Relaxed structures from a DFT study of a free-standing 2.34 nm thick (001) film of TiSi2 (Fddd); with a the shortest axis and c the longest, 11 atomic layers

They can include metastable forms, forms that only their symmetry keeps from distorting, and reference structures, such as a clean host or a free molecule. Many lattices were held, and may come from another functional.

A film (22 Si and 11 Ti atoms), relaxed in PBEsol:
33
Lattice="4.7607 0 0 -2.3597 4.1347 0 0 0 36.3" pbc="T T F"
Ti 2.38 0 7.513
Si -0.015 1.474 7.526
Si 2.416 2.66 7.526
Ti 0 0 9.611
Si 2.363 1.383 9.652
Si 0.038 2.751 9.652
Si 1.21 0.664 11.776
Ti -1.18 2.067 11.773
Si 1.191 3.471 11.776
Si 3.596 0.679 13.898
Ti 1.2 2.067 13.891
Si -1.195 3.456 13.898
Ti 2.38 0 16.02
Si -0.014 1.393 16.024
Si 2.415 2.742 16.024
Ti 0 0 18.15
Si 2.366 1.39 18.15
Si 0.034 2.744 18.15
Si 1.216 0.679 20.276
Ti -1.18 2.067 20.28
Si 1.184 3.456 20.276
Si 3.594 0.675 22.402
Ti 1.2 2.067 22.409
Si -1.193 3.46 22.402
Ti 2.38 0 24.527
Si -0.023 1.38 24.524
Si 2.424 2.755 24.524
Si 2.371 1.396 26.648
Si 0.03 2.738 26.648
Ti 0 0 26.689
Si 1.288 0.717 28.774
Ti -1.18 2.067 28.787
Si 1.113 3.417 28.774

A film (22 Si and 11 Ti atoms), relaxed in r2SCAN:
33
Lattice="4.7607 0 0 -2.3597 4.1347 0 0 0 36.3" pbc="T T F"
Ti 2.38 0 7.502
Si -0.019 1.493 7.517
Si 2.42 2.641 7.517
Ti 0 0 9.597
Si 2.353 1.389 9.648
Si 0.048 2.746 9.648
Si 1.218 0.655 11.774
Ti -1.18 2.067 11.771
Si 1.183 3.48 11.774
Si 3.606 0.675 13.898
Ti 1.2 2.067 13.891
Si -1.205 3.46 13.898
Ti 2.38 0 16.02
Si -0.023 1.398 16.024
Si 2.424 2.737 16.024
Ti 0 0 18.15
Si 2.356 1.396 18.15
Si 0.045 2.738 18.15
Si 1.226 0.673 20.276
Ti -1.18 2.067 20.28
Si 1.175 3.461 20.276
Si 3.602 0.669 22.402
Ti 1.2 2.067 22.409
Si -1.201 3.466 22.402
Ti 2.38 0 24.529
Si -0.035 1.383 24.526
Si 2.436 2.752 24.526
Ti 0 0 26.703
Si 2.361 1.403 26.652
Si 0.04 2.732 26.652
Si 1.306 0.724 28.783
Ti -1.18 2.067 28.798
Si 1.095 3.411 28.783
